Relaxed surfaces of Tb2Ti2O7 (Fd-3m)

Miller indices refer to the conventional cell with roughly a = 10.1 Å. A slab's termination, or an adsorbate's site, needn't be the most stable one. Unless it was free, the lattice is the bulk crystal's, which may come from another functional.

A (211) slab (70 O, 20 Tb and 20 Ti atoms), relaxed in r2SCAN+rVV10 with the first 38 atoms held:
110
Lattice="7.1384 0 0 0 17.4854 0 0 0 25.6833" pbc="T T F"
O 1.785 4.833 11.158
O 1.785 9.205 11.158
O 3.896 10.662 11.623
O 6.812 10.662 11.623
O 3.896 15.033 11.623
O 6.812 15.033 11.623
Tb 0 0 11.811
Tb 3.569 0 11.811
Ti 0 8.743 11.811
Ti 3.569 8.743 11.811
O 0.326 2.452 12
O 3.243 2.452 12
O 0.326 6.824 12
O 3.243 6.824 12
O 5.354 8.281 12.465
O 5.354 12.652 12.465
Ti 1.785 5.828 12.842
Tb 5.354 5.828 12.842
O 1.785 12.385 12.842
Tb 1.785 14.571 12.842
Ti 5.354 14.571 12.842
O 1.785 16.757 12.842
O 5.354 3.376 13.219
O 5.354 16.49 13.219
O 0.326 4.833 13.684
O 3.243 4.833 13.684
O 0.326 9.205 13.684
O 3.243 9.205 13.684
Ti 0 2.914 13.872
Ti 3.569 2.914 13.872
Tb 0 11.657 13.872
Tb 3.569 11.657 13.872
O 3.896 0.995 14.06
O 6.812 0.995 14.06
O 3.896 14.109 14.06
O 6.812 14.109 14.06
O 1.785 2.452 14.525
O 1.785 6.824 14.525
O 3.441 0.105 7.466
O 0.733 0.893 7.638
O 5.78 9.693 7.689
Tb 6.886 11.756 7.839
O 0.162 13.841 7.796
Ti 7.117 2.407 7.911
O 2.468 15.158 8.245
O 5.518 2.031 8.4
O 5.389 6.533 8.388
Ti 2.15 16.993 8.483
O 1.51 10.834 8.55
O 1.822 6.588 8.698
Ti 5.427 8.298 8.746
Tb 5.281 17.173 8.694
Tb 1.805 8.748 9.004
O 5.255 14.916 9.139
O 0.416 3.49 9.326
Ti 0.044 14.567 9.439
O 0.268 16.42 9.35
O 3.348 3.461 9.617
Ti 3.488 14.62 9.716
Tb 3.507 5.677 9.777
O 3.905 8.428 9.806
O 6.69 12.435 9.85
O 3.411 16.646 9.833
Tb 0.122 5.812 9.86
O 6.89 8.224 9.861
O 3.911 12.637 9.93
O 1.758 1.02 10.324
O 1.704 13.977 10.455
Tb 1.817 11.779 10.637
O 5.382 0.677 10.722
Ti 1.916 2.804 10.657
Tb 5.284 2.859 10.735
O 5.401 5.069 10.804
Ti 5.267 11.804 10.922
Ti 5.267 17.338 14.762
O 5.401 6.587 14.879
Tb 5.284 8.798 14.949
Ti 1.916 8.853 15.027
O 5.382 10.98 14.961
Tb 1.817 17.363 15.046
O 1.704 15.165 15.228
O 1.758 10.637 15.36
O 6.89 3.433 15.822
Tb 0.122 5.845 15.824
O 3.411 12.496 15.85
O 3.911 16.505 15.754
O 6.69 16.707 15.834
O 3.905 3.229 15.877
Tb 3.507 5.979 15.906
Ti 3.488 14.522 15.967
O 3.348 8.196 16.067
Ti 0.044 14.575 16.245
O 0.268 12.722 16.333
O 0.416 8.167 16.358
O 5.255 14.226 16.545
Tb 1.805 2.908 16.679
Ti 5.427 3.359 16.938
O 1.822 5.069 16.985
Tb 5.281 11.969 16.989
O 1.51 0.823 17.133
Ti 2.15 12.149 17.201
O 5.389 5.124 17.295
O 5.518 9.626 17.283
O 2.468 13.984 17.438
Ti 7.117 9.25 17.772
Tb 6.886 17.386 17.844
O 0.162 15.301 17.888
O 5.78 1.964 17.995
O 0.733 10.764 18.045
O 3.441 11.552 18.217

A (211) slab (112 O, 32 Tb and 32 Ti atoms), relaxed in r2SCAN+rVV10 with the first 72 atoms held:
176
Lattice="7.1384 0 0 0 17.4854 0 0 0 31.8654" pbc="T T F"
Ti 1.785 5.828 12.842
Tb 5.354 5.828 12.842
O 1.785 12.385 12.842
Tb 1.785 14.571 12.842
Ti 5.354 14.571 12.842
O 1.785 16.757 12.842
O 5.354 3.376 13.219
O 5.354 16.49 13.219
O 0.326 4.833 13.684
O 3.243 4.833 13.684
O 0.326 9.205 13.684
O 3.243 9.205 13.684
Ti 0 2.914 13.872
Ti 3.569 2.914 13.872
Tb 0 11.657 13.872
Tb 3.569 11.657 13.872
O 3.896 0.995 14.06
O 6.812 0.995 14.06
O 3.896 14.109 14.06
O 6.812 14.109 14.06
O 1.785 2.452 14.525
O 1.785 6.824 14.525
Tb 1.785 0 14.902
Ti 5.354 0 14.902
O 5.354 6.557 14.902
Ti 1.785 8.743 14.902
Tb 5.354 8.743 14.902
O 5.354 10.928 14.902
O 1.785 10.662 15.279
O 1.785 15.033 15.279
O 3.896 3.376 15.744
O 6.812 3.376 15.744
O 3.896 16.49 15.744
O 6.812 16.49 15.744
Tb 0 5.828 15.933
Tb 3.569 5.828 15.933
Ti 0 14.571 15.933
Ti 3.569 14.571 15.933
O 0.326 8.281 16.121
O 3.243 8.281 16.121
O 0.326 12.652 16.121
O 3.243 12.652 16.121
O 5.354 0.995 16.586
O 5.354 14.109 16.586
O 1.785 0.729 16.963
Tb 1.785 2.914 16.963
Ti 5.354 2.914 16.963
O 1.785 5.1 16.963
Ti 1.785 11.657 16.963
Tb 5.354 11.657 16.963
O 5.354 4.833 17.34
O 5.354 9.205 17.34
O 0.326 10.662 17.805
O 3.243 10.662 17.805
O 0.326 15.033 17.805
O 3.243 15.033 17.805
Tb 0 0 17.993
Tb 3.569 0 17.993
Ti 0 8.743 17.993
Ti 3.569 8.743 17.993
O 3.896 2.452 18.182
O 6.812 2.452 18.182
O 3.896 6.824 18.182
O 6.812 6.824 18.182
O 1.785 8.281 18.647
O 1.785 12.652 18.647
Tb 1.785 5.828 19.024
Ti 5.354 5.828 19.024
O 5.354 12.385 19.024
Ti 1.785 14.571 19.024
Tb 5.354 14.571 19.024
O 5.354 16.757 19.024
O 0.784 0.594 7.354
O 3.505 0.138 7.462
O 5.764 9.783 7.726
O 0.087 13.873 7.841
Tb 6.897 11.751 7.856
O 2.529 15.138 8.163
Ti 2.12 16.966 8.294
Ti 0.434 2.016 8.406
O 5.394 6.601 8.439
O 1.532 10.877 8.582
O 5.855 1.944 8.723
O 1.896 6.667 8.739
Tb 5.221 17.227 8.721
Ti 5.454 8.376 8.794
O 0.758 3.744 9.103
Tb 1.848 8.778 9.081
O 5.19 14.982 9.231
O 0.263 16.399 9.422
Ti 7.078 14.554 9.477
O 3.451 3.495 9.677
Tb 3.597 5.7 9.725
Ti 3.399 14.705 9.722
Tb 0.14 5.817 9.768
O 3.955 8.537 9.849
O 1.369 1.295 9.863
O 6.917 8.288 9.888
O 6.669 12.424 9.896
O 3.186 16.725 9.901
O 3.888 12.691 9.987
O 1.662 14.01 10.457
Tb 1.869 11.805 10.616
Ti 1.934 3.007 10.676
O 5.377 0.593 10.808
O 5.467 5.051 10.817
Tb 5.274 2.819 10.851
Ti 5.223 11.83 10.956
O 1.798 4.852 11.189
O 1.8 9.197 11.247
Tb 0.117 17.367 11.532
O 6.663 10.577 11.626
O 3.879 10.661 11.618
O 6.737 15.001 11.612
O 3.811 14.994 11.695
O 0.38 2.548 11.942
O 3.28 6.84 11.91
Ti 3.601 8.739 11.89
Ti 7.135 8.805 11.884
O 3.218 2.321 11.963
O 0.355 6.849 12.003
Tb 3.731 17.361 11.997
O 5.353 8.255 12.496
O 5.34 12.608 12.574
O 1.77 16.534 19.292
O 1.784 3.402 19.37
O 3.925 4.807 19.862
O 3.949 9.108 19.923
O 6.788 9.336 19.903
Tb 0.162 11.782 19.868
Ti 0.031 2.918 19.976
Ti 3.566 2.852 19.981
O 6.849 4.817 19.956
O 0.31 0.996 20.248
O 3.094 1.08 20.24
O 0.242 14.148 20.17
Tb 3.687 11.775 20.334
O 3.167 14.141 20.253
O 5.369 2.46 20.618
O 5.367 6.805 20.676
Ti 1.654 17.312 20.91
O 1.898 6.606 21.049
Tb 1.705 8.838 21.014
O 1.808 11.064 21.057
Ti 5.504 8.65 21.189
Tb 5.439 17.337 21.249
O 5.231 15.132 21.409
O 0.319 16.451 21.878
O 0.385 3.12 22.016
O 3.348 3.369 21.978
O 4.939 10.362 22.003
O 6.755 12.418 21.965
O 3.1 16.719 21.969
Tb 3.709 5.84 22.097
Tb 0.028 5.957 22.14
Ti 6.968 14.437 22.143
O 7.02 8.162 22.188
O 3.833 12.743 22.444
Ti 3.509 14.589 22.388
O 1.621 14.16 22.634
Tb 5.417 2.879 22.785
O 4.327 7.913 22.762
Ti 1.885 3.281 23.071
O 5.465 4.99 23.126
O 2.285 9.713 23.142
Tb 1.652 11.916 23.145
O 5.101 0.78 23.283
O 1.825 5.056 23.427
Ti 4.003 9.641 23.459
Ti 5.689 12.176 23.572
O 6.099 14.005 23.702
O 3.656 15.27 24.024
Tb 3.327 17.392 24.009
O 2.195 1.874 24.14
O 7.074 11.519 24.404
O 4.353 11.063 24.512
